Relaxed point defects in SrGa2S4 (Fddd)

Each is one defect in a periodic cell, named by the atoms that it adds and removes. Nearby atoms may have rearranged, and its site needn't be the most stable one. Unless it was free, the lattice is the bulk crystal's, which may come from another functional.

One S vacancy (Ga16S31Sr8, charge +2), relaxed in r2SCAN+rVV10:
55
Lattice="10.2441 0 -6.1013 10.2441 0 6.1013 0 -10.4119 -6.1013" pbc="T T T"
S 10.244 -6.789 -9.186
Ga 15.148 -10.377 -7.64
Sr 7.676 -7.809 -7.638
Ga 10.51 -5.153 -7.589
Ga 11.393 -10.386 -7.09
S 17.019 -10.36 -6.29
S 8.627 -5.211 -6.289
S 13.476 -10.328 -6.152
S 7.014 -10.375 -6.065
S 10.244 -8.656 -6.12
S 5.118 -6.895 -6.077
S 15.363 -6.912 -6.122
S 12.194 -5.206 -6.139
S 10.264 -1.861 -6.125
S 3.473 -10.4 -5.924
Ga 9.093 -10.373 -5.118
Ga 16.468 -5.207 -5.057
Ga 5.344 -10.404 -4.576
Sr 12.8 -7.767 -4.573
Ga 5.349 -5.155 -4.596
Sr 12.941 -2.66 -4.598
Sr 2.62 -7.745 -4.489
Ga 9.079 -5.149 -4.107
Ga 9.992 -0.918 -4.096
S 3.502 -5.137 -3.227
S 11.849 -0.044 -3.214
S 5.131 -8.674 -3.076
S 7.029 -5.118 -3.111
S 10.19 -3.344 -3.133
S 5.13 -1.766 -3.067
S 8.268 -0.015 -3.099
S 12.228 -10.382 -3.019
S 15.363 -8.728 -3.043
S 10.23 -6.8 -2.995
S 13.432 -5.187 -2.996
S 15.361 -1.685 -3.041
S 8.643 -10.408 -2.892
S 16.959 -5.226 -2.876
Ga 11.385 -5.101 -2.016
Ga 4.065 -0.05 -1.983
Sr 7.6 -7.702 -1.61
Ga 15.11 -5.206 -1.507
Sr 7.626 -2.568 -1.463
Sr 17.805 -2.633 -1.515
Ga 4.021 -5.183 -1.048
S 5.14 -3.474 0.01
S 15.335 -3.465 -0.03
S 10.243 -1.692 0.017
S 8.314 -5.167 0.063
S 11.841 -5.134 0.173
Ga 9.995 -5.089 1.52
Sr 12.873 -2.519 1.457
Ga 16.426 -0.037 1.971
S 10.292 -3.352 3.14
Ga 10.505 -0.884 4.063

One S vacancy (Ga16S31Sr8, charge -2), loosely relaxed in r2SCAN+rVV10:
55
Lattice="10.2441 0 -6.1013 10.2441 0 6.1013 0 -10.4119 -6.1013" pbc="T T T"
S 10.244 -6.934 -9.161
Ga 4.079 -10.408 -8.135
Sr 7.773 -7.904 -7.582
Ga 10.476 -5.236 -7.62
Ga 14.619 -9.937 -7.465
S 16.847 -10.332 -6.314
S 8.613 -5.228 -6.274
S 10.452 -8.937 -6.19
S 5.134 -6.893 -6.14
S 15.339 -6.911 -6.124
S 12.166 -5.208 -6.143
S 10.256 -1.713 -6.146
S 7.061 -10.403 -6.041
Ga 16.471 -5.204 -5.073
Sr 12.795 -7.848 -4.658
Ga 5.358 -5.201 -4.608
Ga 10.078 -0.009 -4.581
Ga 5.401 -10.358 -4.495
Sr 2.597 -7.86 -4.546
Sr 12.852 -2.546 -4.516
Ga 16.547 -10.388 -4.135
Ga 9.119 -5.202 -4.091
S 5.274 -8.487 -3.259
S 3.501 -5.164 -3.235
S 11.894 -0.009 -3.246
S 15.404 -8.672 -3.07
S 10.248 -6.927 -3.073
S 7.04 -5.149 -3.113
S 10.236 -3.482 -3.07
S 5.135 -1.707 -3.134
S 8.35 -0.036 -3.121
S 12.232 -10.398 -3.03
S 13.418 -5.234 -3.016
S 8.684 -10.357 -2.915
S 16.971 -5.19 -2.887
S 15.248 -1.53 -2.934
Ga 11.341 -5.202 -2.025
Sr 7.655 -7.838 -1.562
Sr 17.817 -2.462 -1.569
Ga 10.512 -10.403 -1.545
Ga 15.11 -5.192 -1.537
Sr 7.681 -2.582 -1.489
Ga 3.99 -5.185 -1.044
Ga 11.932 -0.438 -0.815
S 10.262 -8.701 -0.014
S 8.295 -5.292 0.045
S 5.113 -3.476 0.008
S 15.314 -3.478 -0.02
S 3.571 -0.006 0.135
S 11.823 -5.233 0.17
S 9.957 -2.053 0.246
Ga 9.199 -0.103 0.966
Ga 9.964 -5.196 1.547
Sr 12.69 -2.582 1.471
S 10.221 -3.528 3.107

One S vacancy (Ga16S31Sr8, charge +1, atomic moments summing to 0.6 μB), loosely relaxed in r2SCAN+rVV10:
55
Lattice="10.2441 0 -6.1013 10.2441 0 6.1013 0 -10.4119 -6.1013" pbc="T T T"
S 10.244 -6.845 -9.155
S 8.234 -10.299 -9.147
Ga 15.145 -10.386 -7.635
Sr 7.673 -7.776 -7.602
Ga 10.502 -5.142 -7.627
Ga 11.391 -10.372 -7.105
S 17.008 -10.349 -6.276
S 8.647 -5.181 -6.275
S 13.474 -10.334 -6.154
S 12.191 -5.179 -6.166
S 7.01 -10.376 -6.064
S 10.244 -8.65 -6.119
S 5.119 -6.891 -6.075
S 15.362 -6.904 -6.133
S 10.248 -1.774 -6.126
S 3.477 -10.404 -5.929
Ga 9.09 -10.359 -5.108
Ga 16.491 -5.212 -5.07
Sr 12.804 -7.746 -4.594
Ga 5.364 -5.149 -4.604
Sr 12.875 -2.641 -4.587
Sr 2.609 -7.782 -4.461
Ga 16.44 -10.4 -4.101
Ga 9.128 -5.147 -4.088
Ga 9.898 -0.98 -4.031
S 3.521 -5.137 -3.225
S 11.805 -0.024 -3.217
S 12.243 -10.302 -3.065
S 5.127 -8.682 -3.073
S 7.047 -5.115 -3.124
S 5.124 -1.735 -3.072
S 15.351 -8.681 -3.035
S 10.22 -6.876 -3.032
S 13.429 -5.201 -2.993
S 10.242 -3.404 -3.032
S 15.358 -1.69 -3.039
S 8.663 -10.388 -2.896
S 16.975 -5.205 -2.882
Ga 11.372 -5.195 -1.977
Ga 4.04 -0.013 -2.003
Sr 7.607 -7.73 -1.638
Ga 15.115 -5.209 -1.521
Sr 7.635 -2.551 -1.486
Sr 17.852 -2.597 -1.498
Ga 4.029 -5.16 -1.044
S 8.317 -5.221 0.02
S 5.149 -3.463 0.031
S 15.336 -3.464 -0.041
S 10.241 -1.679 0.015
S 11.878 -5.248 0.2
Ga 9.994 -5.164 1.508
Sr 12.853 -2.527 1.461
Ga 5.345 -0.001 1.524
S 10.253 -3.396 3.051
Ga 10.557 -0.937 4.012

One Ga vacancy (Ga15S32Sr8, charge -2, atomic moments summing to 0.6 μB), relaxed in r2SCAN+rVV10:
55
Lattice="10.2441 0 -6.1013 10.2441 0 6.1013 0 -10.4119 -6.1013" pbc="T T T"
S 10.241 -6.91 -9.155
Ga 15.041 -10.392 -7.662
Ga 10.489 -5.223 -7.611
Sr 7.758 -7.88 -7.524
S 13.131 -10.366 -6.567
S 16.896 -10.388 -6.285
S 8.628 -5.157 -6.26
S 5.133 -6.902 -6.07
S 15.347 -6.945 -6.143
S 12.185 -5.22 -6.141
S 10.274 -1.701 -6.09
S 10.074 -8.532 -5.939
Ga 16.474 -5.253 -5.062
Sr 12.672 -7.921 -4.733
Ga 5.366 -5.163 -4.582
Sr 2.566 -7.821 -4.526
Sr 12.821 -2.623 -4.529
Ga 10.125 -0.004 -4.501
Ga 16.523 -10.406 -4.07
Ga 9.149 -5.223 -4.079
S 3.51 -5.127 -3.23
S 12.004 -0.017 -3.229
S 5.169 -8.692 -3.101
S 15.373 -8.686 -3.064
S 7.057 -5.178 -3.102
S 10.249 -3.485 -3.058
S 5.125 -1.724 -3.101
S 15.393 -1.714 -3.059
S 8.348 -0.023 -3.102
S 12.198 -10.394 -2.984
S 10.261 -6.909 -2.989
S 13.431 -5.266 -2.987
S 8.661 -10.4 -2.899
S 16.976 -5.243 -2.872
Ga 11.355 -5.192 -1.981
Ga 4.046 -0.005 -2.024
Sr 7.701 -7.827 -1.564
Sr 17.949 -2.555 -1.56
Ga 10.475 -10.405 -1.517
Ga 15.12 -5.222 -1.516
Sr 7.759 -2.587 -1.438
Ga 4.009 -5.195 -1.045
S 10.258 -8.709 0.032
S 5.136 -3.505 0.03
S 15.354 -3.479 -0.034
S 7.048 -0.031 0.036
S 8.31 -5.285 0.075
S 11.857 -5.181 0.204
S 10.063 -1.929 0.199
S 3.531 -0.022 0.161
Ga 9.257 -0.015 0.933
Sr 12.698 -2.434 1.337
Ga 5.402 -0.013 1.514
Ga 9.996 -5.155 1.563
S 10.275 -3.498 3.118

One interstitial S atom (Ga16S33Sr8, charge -2), loosely relaxed in r2SCAN+rVV10:
57
Lattice="10.2441 0 -6.1013 10.2441 0 6.1013 0 -10.4119 -6.1013" pbc="T T T"
S 8.315 -10.395 -9.19
S 10.229 -6.894 -9.208
Ga 10.508 -5.203 -7.672
Sr 7.659 -7.785 -7.481
S 16.969 -10.399 -6.27
S 10.438 -8.604 -6.312
S 8.687 -5.084 -6.335
S 12.2 -5.222 -6.191
S 4.993 -6.858 -6.141
S 15.376 -6.933 -6.136
S 10.266 -1.726 -6.096
Ga 16.485 -5.211 -5.083
Ga 8.974 -9.866 -5.007
Sr 2.517 -7.806 -4.581
S 7.834 -7.807 -4.579
Sr 12.825 -7.805 -4.58
Ga 5.365 -5.195 -4.591
Sr 12.757 -2.664 -4.576
Ga 10.004 -0.032 -4.564
Ga 8.972 -5.748 -4.154
Ga 16.485 -10.401 -4.078
S 3.497 -5.172 -3.238
S 10.179 -3.634 -3.187
S 11.869 -0.076 -3.227
S 7.011 -5.029 -3.085
S 5.136 -1.715 -3.053
S 12.2 -10.389 -2.972
S 4.993 -8.753 -3.016
S 15.377 -8.679 -3.024
S 13.46 -5.158 -3.039
S 15.364 -1.742 -3.049
S 16.969 -5.214 -2.892
S 10.438 -7.005 -2.848
Ga 11.375 -5.132 -2.034
Ga 4.033 -0.001 -1.999
Sr 7.659 -7.826 -1.677
Ga 10.511 -10.41 -1.488
Ga 15.101 -5.144 -1.537
Sr 7.821 -2.599 -1.529
Sr 17.942 -2.6 -1.528
Ga 15.099 -0.055 -1.522
Ga 4.033 -5.2 -1.061
Ga 11.375 -0.064 -1.026
S 10.228 -8.717 0.047
S 8.317 -5.215 0.032
S 5.134 -3.486 -0.006
S 15.364 -3.458 -0.009
S 7.008 -0.168 0.025
S 13.459 -0.04 -0.018
S 10.179 -1.563 0.13
S 11.868 -5.121 0.167
S 3.495 -0.028 0.178
Ga 10.005 -5.164 1.506
Sr 12.758 -2.533 1.518
Ga 5.363 -0.004 1.534
S 10.266 -3.472 3.04
S 8.689 -0.117 3.278

One interstitial S atom (Ga16S33Sr8, charge -1, atomic moments summing to 0.6 μB), relaxed in r2SCAN+rVV10:
57
Lattice="10.2441 0 -6.1013 10.2441 0 6.1013 0 -10.4119 -6.1013" pbc="T T T"
S 8.318 -10.403 -9.201
S 10.241 -6.904 -9.178
Ga 10.513 -5.191 -7.663
Sr 7.688 -7.805 -7.526
S 16.975 -10.387 -6.272
S 8.672 -5.088 -6.329
S 13.45 -10.407 -6.152
S 10.339 -8.66 -6.206
S 12.189 -5.23 -6.171
S 5.08 -6.877 -6.082
S 15.372 -6.936 -6.143
S 10.266 -1.722 -6.096
Ga 16.482 -5.221 -5.08
Ga 9.01 -10.174 -5.047
Sr 2.534 -7.806 -4.58
S 7.892 -7.805 -4.58
Sr 12.828 -7.806 -4.58
Ga 5.349 -5.156 -4.577
Sr 12.777 -2.662 -4.573
Ga 10 -0.012 -4.583
Ga 16.483 -10.392 -4.08
Ga 9.009 -5.436 -4.113
S 3.488 -5.169 -3.228
S 11.86 -0.045 -3.228
S 5.079 -8.735 -3.077
S 6.993 -5.023 -3.064
S 10.198 -3.559 -3.136
S 5.129 -1.712 -3.068
S 12.189 -10.381 -2.991
S 15.373 -8.677 -3.017
S 10.339 -6.95 -2.955
S 13.45 -5.203 -3.006
S 15.346 -1.736 -3.034
S 16.974 -5.225 -2.889
Ga 11.364 -5.147 -2.022
Ga 4.022 -0.003 -2.011
Sr 7.689 -7.806 -1.634
Ga 15.124 -5.184 -1.524
Sr 7.763 -2.599 -1.529
Sr 17.929 -2.599 -1.53
Ga 15.124 -0.016 -1.534
Ga 4.021 -5.199 -1.048
Ga 11.365 -0.05 -1.037
S 10.241 -8.706 0.019
S 8.317 -5.209 0.044
S 5.128 -3.489 0.009
S 15.346 -3.464 -0.024
S 6.994 -0.175 0.004
S 10.2 -1.639 0.076
S 11.858 -5.154 0.169
S 3.487 -0.032 0.169
Ga 9.999 -5.186 1.525
Sr 12.778 -2.536 1.514
Ga 5.349 -0.045 1.518
S 10.266 -3.476 3.038
S 8.672 -0.11 3.272
Ga 10.515 -0.007 4.605

One interstitial Sr atom (Ga16S32Sr9, charge +2), relaxed in r2SCAN+rVV10:
57
Lattice="10.2441 0 -6.1013 10.2441 0 6.1013 0 -10.4119 -6.1013" pbc="T T T"
S 11.845 -10.366 -9.324
S 10.294 -6.898 -9.188
Sr 12.807 -7.812 -7.793
Sr 7.724 -7.858 -7.636
Ga 10.456 -5.146 -7.637
S 16.981 -10.383 -6.277
S 8.633 -5.238 -6.277
S 13.417 -10.317 -6.188
S 12.196 -5.305 -6.19
S 10.319 -8.73 -6.112
S 5.197 -6.905 -6.126
S 15.294 -6.892 -6.112
S 10.255 -1.733 -6.098
S 7.071 -10.411 -6.042
Sr 2.562 -7.809 -5.171
Ga 16.481 -5.192 -5.04
Ga 5.396 -5.199 -4.607
Sr 12.788 -2.64 -4.561
Ga 9.974 -0.01 -4.606
Sr 12.807 -7.811 -4.221
Ga 9.12 -5.195 -4.089
S 3.525 -5.256 -3.223
S 5.075 -8.723 -3.086
S 7.046 -5.186 -3.101
S 10.224 -3.443 -3.096
S 5.145 -1.767 -3.095
S 8.325 -0.023 -3.098
S 15.391 -8.729 -2.992
S 10.223 -6.892 -2.993
S 13.431 -5.174 -2.967
S 15.367 -1.749 -3.042
S 8.625 -10.388 -2.872
S 16.989 -5.234 -2.872
Ga 11.326 -5.13 -2.024
Ga 4.043 -0.08 -2.023
Sr 7.645 -7.764 -1.535
Ga 15.144 -5.173 -1.516
Sr 7.685 -2.604 -1.537
Sr 17.929 -2.605 -1.509
Ga 15.157 -0.063 -1.536
Ga 4.08 -5.048 -1.039
Ga 11.288 -0.163 -1.038
S 10.172 -8.716 -0.024
S 15.359 -3.476 0.003
S 8.298 -5.211 0.062
S 5.154 -3.419 0.063
S 10.215 -1.791 0.063
S 11.837 -5.107 0.155
S 3.532 -0.1 0.157
Ga 9.131 -0.018 1.061
Ga 9.995 -5.151 1.525
Sr 12.827 -2.568 1.541
Ga 5.375 -0.057 1.525
Ga 16.495 -0.015 2.014
S 10.248 -3.46 3.06
S 12.182 -0.035 3.132
Ga 10.471 -0.036 4.585

One interstitial Ga atom (Ga17S32Sr8, charge +3), relaxed in r2SCAN+rVV10:
57
Lattice="10.2441 0 -6.1013 10.2441 0 6.1013 0 -10.4119 -6.1013" pbc="T T T"
S 10.284 -6.862 -9.248
Sr 7.827 -7.807 -7.954
Ga 10.555 -5.189 -7.698
Ga 11.36 -10.404 -7.156
S 8.684 -5.295 -6.356
S 13.448 -10.401 -6.153
S 10.335 -8.605 -6.169
S 12.19 -5.236 -6.163
S 4.94 -6.881 -6.111
S 15.414 -6.884 -6.122
S 10.292 -1.762 -6.103
S 7.078 -9.702 -5.688
Ga 16.512 -5.155 -5.09
Ga 9.351 -10.223 -4.919
Sr 2.449 -7.807 -4.58
Ga 6.414 -7.794 -4.574
Sr 12.891 -7.807 -4.581
Ga 5.19 -5.07 -4.614
Sr 12.774 -2.687 -4.591
Ga 10.033 -0.099 -4.548
Ga 9.35 -5.385 -4.239
S 7.074 -5.882 -3.464
S 3.482 -5.131 -3.184
S 11.893 -0.08 -3.217
S 10.145 -3.581 -3.108
S 5.167 -1.784 -3.073
S 8.336 -0.083 -3.071
S 12.187 -10.374 -2.998
S 4.939 -8.72 -3.045
S 15.416 -8.73 -3.04
S 10.33 -7.008 -2.992
S 13.45 -5.213 -3.006
S 15.417 -1.769 -3.031
S 17.034 -5.175 -2.903
S 8.685 -10.32 -2.801
Ga 4.034 -0.045 -2.063
Ga 11.363 -5.212 -2.005
Ga 15.179 -5.042 -1.631
Sr 7.738 -2.605 -1.534
Sr 18.062 -2.601 -1.53
Ga 15.176 -0.162 -1.428
Sr 7.825 -7.809 -1.208
Ga 4.035 -5.156 -0.999
S 17.032 -0.027 -0.157
S 8.338 -5.124 0.015
S 5.172 -3.42 0.011
S 15.411 -3.424 -0.036
S 10.136 -1.618 0.049
S 10.281 -8.753 0.093
S 3.488 -0.065 0.124
S 11.893 -5.123 0.158
Ga 10.034 -5.108 1.491
Sr 12.765 -2.509 1.531
Ga 5.196 -0.113 1.555
Ga 16.511 -0.05 2.031
S 10.289 -3.444 3.045
Ga 10.554 -0.014 4.643

One interstitial Ga atom (Ga17S32Sr8, charge +2, atomic moments summing to 0.6 μB), loosely relaxed in r2SCAN+rVV10:
57
Lattice="10.2441 0 -6.1013 10.2441 0 6.1013 0 -10.4119 -6.1013" pbc="T T T"
S 10.286 -6.886 -9.213
Sr 7.799 -7.827 -7.882
Ga 10.525 -5.203 -7.661
S 8.658 -5.271 -6.307
S 13.45 -10.367 -6.176
S 10.271 -8.662 -6.153
S 12.184 -5.235 -6.155
S 5.092 -6.892 -6.059
S 15.394 -6.896 -6.117
S 10.279 -1.739 -6.124
S 7.052 -10.103 -5.916
Ga 16.493 -5.17 -5.078
Ga 9.23 -10.345 -5.013
Sr 2.51 -7.806 -4.58
Ga 6.803 -7.809 -4.58
Sr 12.836 -7.805 -4.58
Ga 5.26 -5.068 -4.578
Sr 12.779 -2.679 -4.582
Ga 10.029 -0.062 -4.58
Ga 9.23 -5.267 -4.145
S 7.051 -5.507 -3.244
S 3.481 -5.147 -3.201
S 11.884 -0.049 -3.231
S 5.09 -8.719 -3.1
S 10.205 -3.514 -3.072
S 5.149 -1.756 -3.071
S 8.333 -0.068 -3.107
S 12.184 -10.376 -3.007
S 15.394 -8.711 -3.043
S 10.272 -6.95 -3.007
S 13.452 -5.243 -2.982
S 15.377 -1.759 -3.023
S 8.657 -10.34 -2.851
S 17.019 -5.193 -2.892
Ga 11.359 -5.203 -1.999
Ga 4.022 -0.024 -2.043
Ga 15.175 -5.112 -1.579
Sr 7.707 -2.6 -1.531
Sr 18.015 -2.6 -1.53
Ga 15.173 -0.086 -1.479
Sr 7.799 -7.784 -1.278
Ga 11.358 0.001 -1.059
Ga 4.022 -5.171 -1.016
S 17.019 -0.006 -0.168
S 8.334 -5.131 0.05
S 5.15 -3.441 0.012
S 15.378 -3.44 -0.035
S 10.203 -1.687 0.014
S 10.286 -8.726 0.052
S 3.48 -0.052 0.142
S 11.885 -5.151 0.173
Ga 10.029 -5.138 1.521
Sr 12.779 -2.519 1.523
Ga 5.258 -0.132 1.519
Ga 16.493 -0.026 2.019
S 10.28 -3.462 3.066
Ga 10.526 0.001 4.604

S in place of one Sr atom (Ga16S33Sr7, charge +2), loosely relaxed in r2SCAN+rVV10:
56
Lattice="10.2441 0 -6.1013 10.2441 0 6.1013 0 -10.4119 -6.1013" pbc="T T T"
Ga 9.991 -10.408 -10.657
S 8.306 -10.386 -9.194
S 10.257 -6.851 -9.225
Ga 15.139 -10.358 -7.655
Sr 7.615 -7.815 -7.674
Ga 10.607 -5.358 -7.571
Ga 11.576 -10.267 -7.127
S 17.009 -10.327 -6.306
S 8.724 -5.193 -6.334
S 12.277 -5.199 -6.175
S 13.525 -10.321 -6.088
S 10.244 -8.703 -6.143
S 5.16 -6.893 -6.127
S 15.434 -6.921 -6.118
S 10.161 -1.771 -6.03
Ga 16.513 -5.183 -5.077
Ga 9.056 -10.281 -5.027
Sr 2.66 -7.766 -4.631
Sr 12.881 -7.733 -4.614
Ga 5.311 -5.12 -4.64
Sr 12.835 -2.667 -4.541
Ga 9.181 -5.188 -4.104
S 3.502 -5.154 -3.243
S 7.07 -5.214 -3.212
S 5.177 -1.844 -3.219
S 11.87 -0.021 -3.222
S 5.165 -8.701 -3.129
S 10.3 -6.928 -3.074
S 15.268 -8.815 -3.025
S 13.491 -5.235 -3.03
S 10.271 -3.471 -3.024
S 15.331 -1.708 -3.023
S 17.041 -5.196 -2.907
Ga 11.422 -5.206 -2.029
Ga 4.3 -0.256 -1.949
Sr 7.602 -2.679 -1.667
Sr 7.697 -7.715 -1.569
Ga 15.164 -5.166 -1.53
Sr 17.781 -2.597 -1.416
Ga 4.119 -5.21 -1.118
S 15.304 -3.453 -0.057
S 10.307 -8.734 -0.032
S 8.342 -5.133 -0.009
S 5.16 -3.476 -0.013
S 7.071 -0.093 0.017
S 11.954 -5.106 0.146
S 3.51 -0.09 0.115
S 10.427 -1.697 0.317
Ga 10.086 -5.287 1.332
Ga 5.377 -0.054 1.533
S 11.678 -2.196 1.97
Ga 16.483 -0.041 1.96
S 10.23 -3.402 2.953
S 12.064 -0.468 3.125
S 8.552 -0.002 3.229
Ga 10.304 -0.105 4.668

S in place of one Sr atom (Ga16S33Sr7, charge +4), loosely relaxed in r2SCAN+rVV10:
56
Lattice="10.2441 0 -6.1013 10.2441 0 6.1013 0 -10.4119 -6.1013" pbc="T T T"
S 10.206 -6.958 -9.171
Ga 3.809 -10.394 -8.152
Sr 7.586 -7.769 -7.759
Ga 10.481 -5.257 -7.684
S 8.631 -5.287 -6.303
S 7.068 -10.363 -6.109
S 13.517 -10.409 -6.119
S 5.103 -6.942 -6.129
S 12.092 -5.375 -6.073
S 10.329 -1.707 -6.148
S 3.529 -10.341 -5.974
S 10.301 -8.623 -5.956
S 15.443 -7.284 -5.444
Ga 16.55 -5.309 -4.934
Ga 5.409 -10.35 -4.575
Sr 2.542 -7.812 -4.591
S 11.541 -7.804 -4.582
Ga 5.417 -5.267 -4.607
Sr 12.858 -2.608 -4.563
Ga 9.988 -0.009 -4.618
Ga 16.571 -10.365 -4.231
Ga 9.02 -5.073 -4.159
S 15.486 -8.39 -3.665
S 11.86 -0.001 -3.256
S 10.302 -6.984 -3.199
S 3.52 -5.27 -3.227
S 12.088 -10.235 -3.112
S 7.063 -5.264 -3.064
S 13.517 -5.21 -3.053
S 15.414 -1.714 -3.146
S 8.321 -0.032 -3.121
S 5.102 -8.68 -3.042
S 10.25 -3.551 -3.041
S 5.105 -1.489 -3.042
S 8.634 -10.328 -2.867
S 17.012 -5.129 -2.79
Ga 11.577 -5.09 -2.011
Ga 15.111 -0.046 -1.598
Ga 10.487 -10.361 -1.492
Ga 15.112 -5.167 -1.477
Sr 7.643 -2.612 -1.529
Sr 17.98 -2.605 -1.543
Sr 7.566 -7.858 -1.392
Ga 3.786 -5.166 -1.062
Ga 11.587 -0.137 -1.073
S 17.013 -0.093 -0.282
S 10.203 -8.666 0.003
S 5.113 -3.74 -0.019
S 10.252 -1.653 -0.03
S 8.304 -5.205 0.057
S 15.417 -3.494 0.066
S 11.849 -5.208 0.176
Ga 9.025 -0.129 1.092
Ga 9.983 -5.212 1.543
Sr 12.856 -2.599 1.484
S 10.321 -3.506 3.066

S in place of one Sr atom (Ga16S33Sr7, charge -2), loosely relaxed in r2SCAN+rVV10:
56
Lattice="10.2441 0 -6.1013 10.2441 0 6.1013 0 -10.4119 -6.1013" pbc="T T T"
S 10.144 -6.998 -9.261
Ga 3.975 -10.373 -8.151
Sr 7.58 -7.827 -7.7
Ga 10.6 -5.535 -7.482
S 12.307 -4.418 -6.47
S 10.205 -8.807 -6.352
S 8.649 -5.284 -6.242
S 11.562 -7.277 -6.094
S 5.101 -6.932 -6.121
S 15.341 -6.875 -6.087
S 7.125 -10.382 -5.99
S 10.221 -1.732 -6.031
S 3.561 -10.408 -5.921
Ga 16.494 -5.213 -5.063
Ga 5.384 -5.221 -4.623
Ga 9.984 -0.015 -4.555
Ga 5.401 -10.403 -4.542
Sr 2.552 -7.803 -4.537
Sr 12.885 -2.588 -4.437
Ga 16.458 -10.403 -4.053
Ga 9.146 -5.291 -4.048
S 3.583 -5.248 -3.23
S 11.873 -0.036 -3.22
S 15.351 -8.69 -3.075
S 7.041 -5.175 -3.118
S 8.312 -0.038 -3.07
S 5.118 -8.715 -3.013
S 13.414 -5.248 -3.043
S 10.252 -3.532 -3.048
S 5.128 -1.728 -3.023
S 15.442 -1.709 -3.024
S 10.151 -6.986 -2.932
S 16.948 -5.212 -2.859
S 8.644 -10.411 -2.789
Ga 11.379 -5.293 -2.035
Sr 7.641 -7.743 -1.453
Ga 15.046 -5.207 -1.545
Sr 17.977 -2.675 -1.482
Sr 7.701 -2.617 -1.52
Ga 15.113 -0.027 -1.486
Ga 4.081 -5.129 -1.012
Ga 11.477 -0.168 -1.028
S 16.982 -0.012 -0.141
S 10.255 -8.727 0.04
S 8.325 -5.185 0.046
S 15.35 -3.505 -0.017
S 13.459 -0.122 0.005
S 5.246 -3.415 0.064
S 10.239 -1.754 0.078
S 11.842 -5.202 0.179
Ga 9.174 -0.043 1.161
Ga 9.979 -5.204 1.553
Sr 12.771 -2.651 1.685
S 10.201 -3.617 3.122
S 12.145 -0.032 3.117
Ga 10.539 -0.049 4.647

S in place of one Sr atom (Ga16S33Sr7, charge -4), loosely relaxed in r2SCAN+rVV10:
56
Lattice="10.2441 0 -6.1013 10.2441 0 6.1013 0 -10.4119 -6.1013" pbc="T T T"
Ga 9.951 -10.37 -10.609
S 9.81 -7.083 -9.44
Ga 3.941 -10.404 -8.059
Sr 7.646 -7.875 -7.587
Ga 10.815 -5.501 -7.61
Ga 15.083 -10.41 -7.529
S 12.352 -7.189 -7.39
Ga 13.982 -5.522 -7.059
Ga 11.349 -10.315 -6.97
S 12.337 -4.053 -6.605
S 8.869 -5.359 -6.288
S 5.126 -6.923 -6.117
S 15.463 -6.901 -5.997
S 10.151 -1.713 -5.958
S 10.088 -8.755 -5.939
S 3.467 -10.368 -5.835
Ga 16.507 -5.131 -5.082
Ga 5.449 -5.197 -4.655
Sr 12.888 -2.557 -4.356
Sr 2.458 -7.717 -4.218
Ga 9.245 -5.304 -4.082
Ga 16.411 -10.385 -4.003
S 3.707 -5.116 -3.278
S 7.137 -5.192 -3.188
S 11.775 -0.014 -3.102
S 5.137 -8.72 -2.985
S 15.329 -8.702 -2.953
S 10.249 -7.004 -2.965
S 13.432 -5.232 -3.032
S 10.278 -3.546 -3.017
S 5.09 -1.725 -3
S 8.264 -0.065 -3.034
S 16.987 -5.232 -2.862
S 15.415 -1.703 -2.94
Ga 11.404 -5.301 -2.005
Ga 15.1 -5.224 -1.564
Sr 7.674 -7.764 -1.466
Sr 18.01 -2.728 -1.471
Sr 7.624 -2.626 -1.483
S 8.316 -5.145 -0.06
S 15.405 -3.49 -0.058
S 16.956 -0.01 -0.088
S 10.243 -8.74 0.016
S 13.423 -0.116 0.044
S 5.227 -3.399 0.128
S 10.218 -1.753 0.055
S 6.986 -0.058 0.117
S 11.852 -5.243 0.196
Ga 9.06 -0.084 1.112
Ga 9.914 -5.275 1.469
Ga 5.325 -0.028 1.601
Sr 12.748 -2.649 1.673
S 10.216 -3.704 3.046
S 12.13 -0.092 3.171
S 8.594 -0.097 3.319
Ga 10.485 -0.083 4.66

S in place of one Sr atom (Ga16S33Sr7, charge +3, atomic moments summing to 0.7 μB), loosely relaxed in r2SCAN+rVV10:
56
Lattice="10.2441 0 -6.1013 10.2441 0 6.1013 0 -10.4119 -6.1013" pbc="T T T"
S 11.866 -10.387 -9.316
S 10.234 -6.919 -9.173
Sr 7.609 -7.751 -7.754
Ga 10.481 -5.166 -7.724
S 8.64 -5.245 -6.328
S 12.109 -5.151 -6.168
S 7.08 -10.371 -6.074
S 13.506 -10.374 -6.081
S 5.116 -6.939 -6.139
S 10.27 -1.74 -6.063
S 10.264 -8.636 -5.965
S 3.55 -10.384 -5.91
S 15.425 -7.32 -5.442
Ga 16.529 -5.352 -4.97
Ga 5.443 -5.229 -4.655
Sr 2.555 -7.812 -4.59
S 11.532 -7.807 -4.582
Ga 9.996 -0.002 -4.576
Ga 5.436 -10.368 -4.531
Sr 12.845 -2.604 -4.522
Ga 16.574 -10.341 -4.181
Ga 9.057 -5.078 -4.178
S 15.485 -8.379 -3.64
S 3.54 -5.215 -3.298
S 10.25 -6.988 -3.208
S 13.497 -5.257 -3.088
S 7.074 -5.25 -3.102
S 15.397 -1.709 -3.086
S 5.158 -1.56 -3.058
S 8.332 -0.001 -3.076
S 5.111 -8.676 -3.021
S 10.256 -3.542 -3.038
S 8.643 -10.37 -2.845
S 17.005 -5.134 -2.825
Ga 11.544 -5.141 -2.052
Ga 3.789 -0.196 -1.973
Ga 15.099 -5.193 -1.521
Sr 7.68 -2.615 -1.524
Sr 17.959 -2.606 -1.546
Ga 15.104 -0.024 -1.55
Sr 7.586 -7.882 -1.395
Ga 3.755 -4.911 -1.157
Ga 11.556 -0.068 -1.023
S 17.012 -0.094 -0.239
S 10.231 -8.704 0.004
S 8.293 -5.25 0.017
S 5.163 -3.677 0.006
S 15.394 -3.489 -0.007
S 10.26 -1.664 -0.037
S 11.84 -5.238 0.138
Ga 9.062 -0.128 1.106
Sr 12.839 -2.602 1.44
Ga 9.971 -5.22 1.501
S 10.255 -3.471 2.975
S 12.105 -0.042 3.074
Ga 10.49 -0.034 4.647
